Relaxed point defects in TaCu3Te4 (Fmm2)

Each is one defect in a periodic cell, named by the atoms that it adds and removes. Nearby atoms may have rearranged, and its site needn't be the most stable one. Unless it was free, the lattice is the bulk crystal's, which may come from another functional.

One Te vacancy (Cu24Ta8Te31), relaxed in r2SCAN+rVV10:
63
Lattice="-8.2655 8.3232 0 -8.2655 -8.3232 0 24.7965 0 12.0107" pbc="T T T"
Ta -4.102 -4.163 0.038
Cu -14.45 -2.07 0.003
Ta -8.284 0.001 0.036
Cu -14.45 2.071 0.003
Ta -4.102 4.164 0.038
Cu -10.32 -2.088 0.05
Cu -6.203 -2.101 0.052
Cu -2.035 -2.04 0.08
Cu -2.035 2.041 0.08
Cu -10.32 2.089 0.05
Cu -6.203 2.102 0.052
Cu 2.275 0.001 1.292
Te -6.303 -4.222 1.569
Te -1.927 -4.154 1.582
Te -10.49 0.001 1.57
Te -6.097 0.001 1.574
Te -6.303 4.223 1.569
Te -1.927 4.155 1.582
Te -1.882 0.001 1.662
Cu -8.294 0.001 2.847
Cu -4.117 -4.157 2.858
Cu -4.117 4.158 2.858
Te 0.004 -6.276 4.479
Te -4.135 -2.104 4.472
Te 0.018 -2.069 4.466
Te 4.122 -2.091 4.459
Te -4.135 2.105 4.472
Te 0.018 2.07 4.466
Te 4.122 2.093 4.459
Te 0.004 6.277 4.479
Cu 6.216 -6.243 6.016
Ta 8.27 -4.158 6.025
Cu 2.061 -2.081 6.043
Cu 6.193 -2.078 6.028
Cu 10.338 -2.08 6.046
Ta 4.122 0.001 6.031
Ta 12.407 0.001 6.021
Cu 2.061 2.082 6.043
Cu 6.193 2.079 6.028
Cu 10.338 2.082 6.046
Ta 8.27 4.159 6.025
Cu 6.216 6.244 6.016
Te 6.075 -4.166 7.558
Te 10.448 -4.163 7.579
Te 1.948 0.001 7.579
Te 6.31 0.001 7.566
Te 10.231 0.001 7.575
Te 14.599 0.001 7.55
Te 6.075 4.167 7.558
Te 10.448 4.164 7.579
Cu 12.426 0.001 8.841
Cu 8.254 -4.155 8.856
Cu 4.131 0.001 8.863
Cu 8.254 4.156 8.856
Te 12.419 -6.284 10.527
Te 8.25 -2.094 10.454
Te 16.532 -2.101 10.487
Te 12.403 -2.044 10.496
Te 12.403 2.045 10.496
Te 8.25 2.095 10.454
Te 16.532 2.102 10.487
Te 12.419 6.286 10.527
Ta 8.378 0.001 11.995
